Relaxed structures from a DFT study of Si2Cl6 adsorbed on bare Rh(111)

They can include metastable forms and reference structures, such as a clean host or a free molecule. Learned potentials proposed many of the starting structures, and made any amorphous part.

A slab (Cl6Rh64Si2), relaxed in r2SCAN+rVV10 with the first 32 atoms held:
72
Lattice="10.7142 0 0 -5.3571 9.2788 0 0 0 27" pbc="T T F"
Rh 0 1.546 5
Rh 2.679 1.546 5
Rh 5.357 1.546 5
Rh 8.036 1.546 5
Rh -1.339 3.866 5
Rh 1.339 3.866 5
Rh 4.018 3.866 5
Rh 6.696 3.866 5
Rh -2.679 6.186 5
Rh 0 6.186 5
Rh 2.679 6.186 5
Rh 5.357 6.186 5
Rh -4.018 8.506 5
Rh -1.339 8.506 5
Rh 1.339 8.506 5
Rh 4.018 8.506 5
Rh 1.339 0.773 7.187
Rh 4.018 0.773 7.187
Rh 6.696 0.773 7.187
Rh 9.375 0.773 7.187
Rh 0 3.093 7.187
Rh 2.679 3.093 7.187
Rh 5.357 3.093 7.187
Rh 8.036 3.093 7.187
Rh -1.339 5.413 7.187
Rh 1.339 5.413 7.187
Rh 4.018 5.413 7.187
Rh 6.696 5.413 7.187
Rh -2.679 7.732 7.187
Rh 0 7.732 7.187
Rh 2.679 7.732 7.187
Rh 5.357 7.732 7.187
Rh 1.335 2.317 9.333
Rh 6.684 2.318 9.319
Rh 9.374 2.315 9.325
Rh -0.006 4.642 9.322
Rh 2.679 4.644 9.325
Rh 5.35 4.649 9.341
Rh 8.027 4.648 9.324
Rh -4.025 6.972 9.346
Rh -1.348 6.964 9.333
Rh 1.34 6.965 9.326
Rh -5.353 9.275 9.345
Rh 2.678 9.277 9.34
Rh 3.999 2.312 9.353
Rh 4.025 6.97 9.375
Rh -2.69 9.277 9.364
Rh -0.021 9.274 9.352
Rh -0.025 1.573 11.468
Rh 5.364 1.559 11.478
Rh 8.013 1.573 11.471
Rh 6.699 3.849 11.471
Rh -1.35 3.872 11.48
Rh 1.322 3.895 11.471
Rh 4.011 3.873 11.475
Rh -2.67 6.171 11.469
Rh 0.007 6.172 11.469
Rh 2.655 6.182 11.481
Rh -1.335 8.49 11.549
Rh 1.332 8.509 11.477
Rh 2.657 1.573 11.55
Rh 5.366 6.176 11.551
Rh -4.028 8.508 11.555
Rh 4.006 8.531 11.554
Cl 2.301 1.764 14.014
Cl 5.652 5.969 14.022
Cl -1.359 8.099 14.024
Cl 3.96 8.909 14.024
Si 5.638 7.918 14.728
Si -3.035 9.095 14.724
Cl 2.785 0.093 16.709
Cl 5.171 7.646 16.712

A slab (Cl6Rh64Si2), relaxed in r2SCAN+rVV10 with the first 32 atoms held:
72
Lattice="10.7142 0 0 -5.3571 9.2788 0 0 0 27" pbc="T T F"
Rh 0 1.546 5
Rh 2.679 1.546 5
Rh 5.357 1.546 5
Rh 8.036 1.546 5
Rh -1.339 3.866 5
Rh 1.339 3.866 5
Rh 4.018 3.866 5
Rh 6.696 3.866 5
Rh -2.679 6.186 5
Rh 0 6.186 5
Rh 2.679 6.186 5
Rh 5.357 6.186 5
Rh -4.018 8.506 5
Rh -1.339 8.506 5
Rh 1.339 8.506 5
Rh 4.018 8.506 5
Rh 1.339 0.773 7.187
Rh 4.018 0.773 7.187
Rh 6.696 0.773 7.187
Rh 9.375 0.773 7.187
Rh 0 3.093 7.187
Rh 2.679 3.093 7.187
Rh 5.357 3.093 7.187
Rh 8.036 3.093 7.187
Rh -1.339 5.413 7.187
Rh 1.339 5.413 7.187
Rh 4.018 5.413 7.187
Rh 6.696 5.413 7.187
Rh -2.679 7.732 7.187
Rh 0 7.732 7.187
Rh 2.679 7.732 7.187
Rh 5.357 7.732 7.187
Rh 2.675 0.004 9.328
Rh 5.356 0 9.346
Rh 10.707 0.004 9.331
Rh 1.334 2.33 9.348
Rh 4.011 2.322 9.33
Rh 6.691 2.32 9.332
Rh 9.371 2.323 9.331
Rh 0 4.642 9.345
Rh 2.669 4.642 9.347
Rh 5.35 4.643 9.331
Rh 8.032 4.642 9.331
Rh -1.342 6.963 9.328
Rh 4.011 6.963 9.329
Rh 6.692 6.962 9.332
Rh 2.666 9.277 9.35
Rh 1.334 6.962 9.352
Rh -0.015 1.542 11.483
Rh 2.677 1.539 11.484
Rh 5.344 1.567 11.485
Rh 8.031 1.562 11.484
Rh -1.365 3.867 11.484
Rh 4.027 3.869 11.482
Rh 6.687 3.871 11.487
Rh -2.693 6.192 11.484
Rh -0.021 6.197 11.487
Rh 2.684 6.189 11.487
Rh 5.357 6.188 11.484
Rh -4.026 8.512 11.487
Rh -1.366 8.51 11.481
Rh 4.027 8.514 11.483
Rh 1.331 3.872 11.557
Rh 1.333 8.511 11.56
Cl 1.437 3.699 14.139
Cl 1.149 8.701 14.134
Cl 3.839 6.736 14.642
Cl -1.27 5.647 14.653
Si 0.62 5.229 15.267
Si 1.956 7.169 15.264
Cl 0.566 4.521 17.175
Cl 2.019 7.881 17.17

A slab (Cl6Rh64Si2), relaxed in r2SCAN+rVV10 with the first 32 atoms held:
72
Lattice="10.7142 0 0 -5.3571 9.2788 0 0 0 27" pbc="T T F"
Rh 0 1.546 5
Rh 2.679 1.546 5
Rh 5.357 1.546 5
Rh 8.036 1.546 5
Rh -1.339 3.866 5
Rh 1.339 3.866 5
Rh 4.018 3.866 5
Rh 6.696 3.866 5
Rh -2.679 6.186 5
Rh 0 6.186 5
Rh 2.679 6.186 5
Rh 5.357 6.186 5
Rh -4.018 8.506 5
Rh -1.339 8.506 5
Rh 1.339 8.506 5
Rh 4.018 8.506 5
Rh 1.339 0.773 7.187
Rh 4.018 0.773 7.187
Rh 6.696 0.773 7.187
Rh 9.375 0.773 7.187
Rh 0 3.093 7.187
Rh 2.679 3.093 7.187
Rh 5.357 3.093 7.187
Rh 8.036 3.093 7.187
Rh -1.339 5.413 7.187
Rh 1.339 5.413 7.187
Rh 4.018 5.413 7.187
Rh 6.696 5.413 7.187
Rh -2.679 7.732 7.187
Rh 0 7.732 7.187
Rh 2.679 7.732 7.187
Rh 5.357 7.732 7.187
Rh 0.015 0.006 9.329
Rh 2.668 0.003 9.338
Rh 1.343 2.324 9.339
Rh 4.019 2.314 9.337
Rh 6.691 2.307 9.343
Rh 9.363 2.319 9.345
Rh -0.004 4.651 9.321
Rh 5.349 4.652 9.338
Rh -4.016 6.96 9.311
Rh 4.012 6.956 9.345
Rh -0.005 9.277 9.348
Rh 2.666 9.271 9.337
Rh -2.672 4.645 9.352
Rh 2.667 4.646 9.355
Rh -1.33 6.953 9.35
Rh 1.332 6.969 9.385
Rh -0.002 1.532 11.466
Rh 2.647 1.56 11.478
Rh 8.04 1.573 11.489
Rh -1.358 3.85 11.525
Rh 6.694 3.843 11.46
Rh 1.343 3.86 11.529
Rh 4.011 3.868 11.468
Rh -2.701 6.195 11.521
Rh -0.021 6.174 11.525
Rh 5.364 6.172 11.513
Rh -4.029 8.522 11.523
Rh -1.378 8.523 11.512
Rh 4.04 8.535 11.505
Rh 5.335 1.601 11.568
Rh 2.707 6.163 11.561
Rh 1.338 8.518 11.72
Cl -0.04 4.546 13.395
Cl -4.003 6.951 13.404
Si 2.864 8.32 13.4
Si -0.187 8.858 13.386
Cl 5.202 1.625 14.084
Cl 2.903 6.303 14.13
Cl 8.443 0.155 15.105
Cl -0.426 7.836 15.149

A slab (Cl6Rh64Si2), relaxed in rev-vdW-DF2 with the first 32 atoms held:
72
Lattice="10.7806 0 0 -5.3903 9.3363 0 0 0 27.1674" pbc="T T F"
Rh 0 1.556 5.031
Rh 2.696 1.556 5.031
Rh 5.39 1.556 5.031
Rh 8.086 1.556 5.031
Rh -1.347 3.89 5.031
Rh 1.347 3.89 5.031
Rh 4.043 3.89 5.031
Rh 6.737 3.89 5.031
Rh -2.696 6.224 5.031
Rh 0 6.224 5.031
Rh 2.696 6.224 5.031
Rh 5.39 6.224 5.031
Rh -4.043 8.559 5.031
Rh -1.347 8.559 5.031
Rh 1.347 8.559 5.031
Rh 4.043 8.559 5.031
Rh 1.347 0.778 7.232
Rh 4.043 0.778 7.232
Rh 6.737 0.778 7.232
Rh 9.433 0.778 7.232
Rh 0 3.112 7.232
Rh 2.696 3.112 7.232
Rh 5.39 3.112 7.232
Rh 8.086 3.112 7.232
Rh -1.347 5.447 7.232
Rh 1.347 5.447 7.232
Rh 4.043 5.447 7.232
Rh 6.738 5.447 7.232
Rh -2.696 7.78 7.232
Rh 0 7.78 7.232
Rh 2.696 7.78 7.232
Rh 5.39 7.78 7.232
Rh 2.684 0 9.422
Rh 8.084 0 9.401
Rh 1.343 2.333 9.394
Rh 4.024 2.328 9.412
Rh 6.725 2.334 9.381
Rh 9.43 2.332 9.385
Rh -0.007 4.671 9.383
Rh 2.693 4.674 9.386
Rh 5.383 4.678 9.401
Rh 8.076 4.676 9.385
Rh -4.051 7.014 9.405
Rh -1.357 7.008 9.394
Rh 1.346 7.009 9.387
Rh 4.049 7.013 9.433
Rh -5.389 9.334 9.405
Rh -0.021 9.333 9.411
Rh -0.025 1.582 11.541
Rh 8.064 1.582 11.544
Rh 1.33 3.918 11.544
Rh 4.035 3.898 11.548
Rh 6.74 3.874 11.545
Rh -2.688 6.21 11.541
Rh 0.006 6.211 11.542
Rh 2.673 1.582 11.618
Rh 5.396 1.569 11.551
Rh -1.358 3.897 11.553
Rh 2.672 6.221 11.555
Rh 5.399 6.215 11.619
Rh -1.344 8.544 11.617
Rh -4.053 8.561 11.624
Rh 1.341 8.562 11.55
Rh 4.031 8.584 11.621
Cl 2.324 1.778 14.103
Cl 5.691 6.012 14.114
Cl -1.36 8.154 14.113
Cl 3.992 8.97 14.114
Si 5.679 7.972 14.834
Si -3.046 9.156 14.832
Cl 2.818 0.101 16.828
Cl 5.209 7.701 16.831

A slab (Cl6Rh64Si2), relaxed in vdW-DF2 with the first 32 atoms held:
72
Lattice="11.1738 0 0 -5.5869 9.6768 0 0 0 28.1583" pbc="T T F"
Rh 0 1.612 5.215
Rh 2.794 1.612 5.215
Rh 5.587 1.612 5.215
Rh 8.381 1.612 5.215
Rh -1.396 4.032 5.215
Rh 1.396 4.032 5.215
Rh 4.19 4.032 5.215
Rh 6.983 4.032 5.215
Rh -2.794 6.451 5.215
Rh 0 6.451 5.215
Rh 2.794 6.451 5.215
Rh 5.587 6.451 5.215
Rh -4.19 8.871 5.215
Rh -1.396 8.871 5.215
Rh 1.396 8.871 5.215
Rh 4.19 8.871 5.215
Rh 1.396 0.806 7.495
Rh 4.19 0.806 7.495
Rh 6.983 0.806 7.495
Rh 9.777 0.806 7.495
Rh 0 3.226 7.495
Rh 2.794 3.226 7.495
Rh 5.587 3.226 7.495
Rh 8.381 3.226 7.495
Rh -1.396 5.645 7.495
Rh 1.396 5.645 7.495
Rh 4.19 5.645 7.495
Rh 6.983 5.645 7.495
Rh -2.794 8.064 7.495
Rh 0 8.064 7.495
Rh 2.794 8.064 7.495
Rh 5.587 8.064 7.495
Rh 2.79 0.004 9.737
Rh 5.58 0.003 9.739
Rh 8.375 0.003 9.737
Rh 11.168 0.004 9.732
Rh 1.392 2.422 9.737
Rh 4.184 2.422 9.739
Rh 6.977 2.422 9.734
Rh 9.772 2.422 9.735
Rh -0.006 4.841 9.735
Rh 2.788 4.842 9.736
Rh 5.581 4.842 9.737
Rh 8.375 4.841 9.735
Rh -1.402 7.262 9.737
Rh 1.391 7.262 9.737
Rh 4.185 7.261 9.739
Rh 6.978 7.26 9.732
Rh -0.012 1.62 11.979
Rh 2.784 1.621 11.993
Rh 5.583 1.62 11.983
Rh 8.371 1.62 11.984
Rh -1.405 4.037 11.986
Rh 1.387 4.041 11.983
Rh 4.183 4.04 11.985
Rh 6.976 4.035 11.984
Rh -2.801 6.452 11.979
Rh -0.005 6.453 11.983
Rh 2.784 6.456 11.987
Rh 5.579 6.455 11.988
Rh -4.2 8.874 11.969
Rh -1.403 8.873 11.993
Rh 1.391 8.875 11.985
Rh 4.182 8.877 11.987
Cl 2.501 1.801 15.398
Cl -1.385 8.555 15.401
Cl 6.473 6.626 15.503
Cl 4.768 9.548 15.512
Si -2.838 9.667 16.385
Si 6.265 8.46 16.451
Cl 3.394 0.367 18.315
Cl 5.722 8.136 18.421

A slab (Cl6Rh64Si2), relaxed in rev-vdW-DF2 with the first 32 atoms held:
72
Lattice="10.7806 0 0 -5.3903 9.3363 0 0 0 27.1674" pbc="T T F"
Rh 0 1.556 5.031
Rh 2.696 1.556 5.031
Rh 5.39 1.556 5.031
Rh 8.086 1.556 5.031
Rh -1.347 3.89 5.031
Rh 1.347 3.89 5.031
Rh 4.043 3.89 5.031
Rh 6.737 3.89 5.031
Rh -2.696 6.224 5.031
Rh 0 6.224 5.031
Rh 2.696 6.224 5.031
Rh 5.39 6.224 5.031
Rh -4.043 8.559 5.031
Rh -1.347 8.559 5.031
Rh 1.347 8.559 5.031
Rh 4.043 8.559 5.031
Rh 1.347 0.778 7.232
Rh 4.043 0.778 7.232
Rh 6.737 0.778 7.232
Rh 9.433 0.778 7.232
Rh 0 3.112 7.232
Rh 2.696 3.112 7.232
Rh 5.39 3.112 7.232
Rh 8.086 3.112 7.232
Rh -1.347 5.447 7.232
Rh 1.347 5.447 7.232
Rh 4.043 5.447 7.232
Rh 6.738 5.447 7.232
Rh -2.696 7.78 7.232
Rh 0 7.78 7.232
Rh 2.696 7.78 7.232
Rh 5.39 7.78 7.232
Rh 0.013 0.006 9.388
Rh 2.684 0.003 9.399
Rh 5.387 0 9.408
Rh 1.349 2.34 9.398
Rh 4.043 2.328 9.397
Rh 6.731 2.322 9.402
Rh 9.421 2.336 9.405
Rh -2.69 4.674 9.411
Rh -0.005 4.68 9.383
Rh 2.683 4.675 9.414
Rh 5.382 4.681 9.397
Rh -4.042 7.004 9.373
Rh -1.341 6.996 9.41
Rh 1.339 7.013 9.445
Rh 4.036 6.999 9.405
Rh 2.681 9.329 9.399
Rh -0.001 1.542 11.538
Rh 2.665 1.57 11.549
Rh 4.037 3.891 11.54
Rh 6.735 3.867 11.532
Rh 5.369 1.609 11.633
Rh 8.089 1.581 11.561
Rh -1.368 3.872 11.598
Rh 1.353 3.882 11.599
Rh -2.716 6.231 11.591
Rh -0.02 6.214 11.597
Rh 2.724 6.201 11.627
Rh 5.395 6.208 11.584
Rh -4.054 8.578 11.595
Rh -1.386 8.575 11.579
Rh 4.065 8.586 11.572
Rh 1.347 8.569 11.793
Cl -0.035 4.579 13.469
Cl -4.029 6.997 13.478
Si 2.887 8.386 13.489
Si -0.193 8.878 13.478
Cl 5.228 1.602 14.174
Cl 2.928 6.352 14.219
Cl 8.5 0.168 15.21
Cl -0.432 7.845 15.253

A slab (Cl6Rh64Si2), relaxed in vdW-DF2 with the first 32 atoms held:
72
Lattice="11.1738 0 0 -5.5869 9.6768 0 0 0 28.1583" pbc="T T F"
Rh 0 1.612 5.215
Rh 2.794 1.612 5.215
Rh 5.587 1.612 5.215
Rh 8.381 1.612 5.215
Rh -1.396 4.032 5.215
Rh 1.396 4.032 5.215
Rh 4.19 4.032 5.215
Rh 6.983 4.032 5.215
Rh -2.794 6.451 5.215
Rh 0 6.451 5.215
Rh 2.794 6.451 5.215
Rh 5.587 6.451 5.215
Rh -4.19 8.871 5.215
Rh -1.396 8.871 5.215
Rh 1.396 8.871 5.215
Rh 4.19 8.871 5.215
Rh 1.396 0.806 7.495
Rh 4.19 0.806 7.495
Rh 6.983 0.806 7.495
Rh 9.777 0.806 7.495
Rh 0 3.226 7.495
Rh 2.794 3.226 7.495
Rh 5.587 3.226 7.495
Rh 8.381 3.226 7.495
Rh -1.396 5.645 7.495
Rh 1.396 5.645 7.495
Rh 4.19 5.645 7.495
Rh 6.983 5.645 7.495
Rh -2.794 8.064 7.495
Rh 0 8.064 7.495
Rh 2.794 8.064 7.495
Rh 5.587 8.064 7.495
Rh 0.007 0 9.741
Rh 1.397 2.424 9.738
Rh 4.19 2.407 9.729
Rh 6.975 2.404 9.739
Rh 9.766 2.42 9.744
Rh 2.774 4.844 9.745
Rh -0.004 4.852 9.719
Rh 5.578 4.854 9.74
Rh -4.188 7.261 9.709
Rh 4.185 7.256 9.735
Rh -2.804 9.673 9.749
Rh 2.776 9.665 9.747
Rh -2.781 4.848 9.758
Rh -1.389 7.254 9.752
Rh 1.383 7.282 9.777
Rh 0.001 9.67 9.756
Rh 6.982 4.01 11.947
Rh -0.004 1.592 11.95
Rh 2.763 1.629 11.963
Rh 8.376 1.649 11.971
Rh 5.565 1.685 12.034
Rh -1.422 4.021 12.026
Rh 1.414 4.031 12.031
Rh 4.177 4.044 11.957
Rh 2.814 6.433 11.974
Rh 5.577 6.436 12.005
Rh -2.812 6.464 12.009
Rh -0.008 6.451 11.999
Rh -4.205 8.895 12.02
Rh -1.417 8.898 12.036
Rh 4.193 8.894 12.04
Rh 1.402 8.883 12.359
Cl 0.002 4.667 14.007
Cl -4.165 7.227 14.007
Si -0.249 9.191 14.013
Si 3.047 8.767 14.055
Cl 5.304 1.558 14.787
Cl 3.144 6.981 15.198
Cl 8.877 0.607 15.494
Cl -0.526 8.062 15.747
